Cubic VCd12 from first principles

VCd12 was derived from VAl12 (Im-3; itself a constructed crystal) by replacing Al by Cd.

How was it computed?
Structure relaxed by PBEsol in the program VASP. Relaxed separately: the machine-learned potential PET-OMat-S and r2SCAN (GPAW).

Computing times, on virtual CPUs of a shared Intel Xeon server
Method | k-points | One run
PBEsol (VASP) | 6×6×6 | not given
r2SCAN (GPAW) | 6×6×6 | 26 min on 8 CPUs
TM (VASP) | 6×6×6 | not given
PET-OMat-S | n/a | under 1 s on 1 CPU
PBEsol+DMFT (w2dynamics) | 6×6×6 | not given
One run is the wall time to compute the 13-atom cell from scratch, at fixed geometry with those k-points, plus any analysis of its bands, orbitals and charges, which differs between methods. DMFT's k-points and times are for primitive cells, which can have fewer atoms, and one run covers its bands and all the iterations of its loop.

The density of states is a broadened average over interpolated bands, and can be 20% or more from the value at the Fermi level itself. The spins were started parallel, and another order may lie lower.

Where are the atoms?
The crystal is cubic (Im-3). Its primitive cell in POSCAR format:
VCd12
1.0
-4.0872 4.0872 4.0872
4.0872 -4.0872 4.0872
4.0872 4.0872 -4.0872
Cd V
12 1
Direct
0.1829 0.6898 0.8728
0.8171 0.3102 0.1272
0.8171 0.6898 0.5069
0.1829 0.3102 0.4931
0.3102 0.1272 0.8171
0.6898 0.8728 0.1829
0.3102 0.4931 0.1829
0.6898 0.5069 0.8171
0.4931 0.1829 0.3102
0.5069 0.8171 0.6898
0.1272 0.8171 0.3102
0.8728 0.1829 0.6898
0 0 0

What is known of its stability?
At 0 K, PET-OMat-S finds no imaginary vibration at the zone centre. In PBEsol it is unstable against its elements.

What does the calculation predict?
Property | Method and value
Formation energy (eV/atom) | PBEsol gives 0.113, PET-OMat-S gives 0.082
Spin moment per atom (μB) | PBEsol gives 0.20, r2SCAN gives 0.24
Volume per atom (Å³) | PBEsol gives 21.01, PET-OMat-S gives 22.66, r2SCAN gives 21.56
Bulk modulus (GPa) | PET-OMat-S gives 45
Density of states within 0.4 eV of E_F (states/eV per atom) | PBEsol gives 0.48, r2SCAN gives 0.43

It has no band gap in PBEsol, and the states at the Fermi level are mainly V d and Cd p. Dynamical mean-field theory (PBEsol+DMFT in w2dynamics; U = 4.9 eV and J = 0.64 eV on V d) describes the paramagnet at 600 K. Such results depend on U and J. The paramagnet is a bad metal, in which d electrons of V scatter too strongly to form quasiparticles, so it has no mass enhancement. It has unscreened d moments of up to 3.7 μB.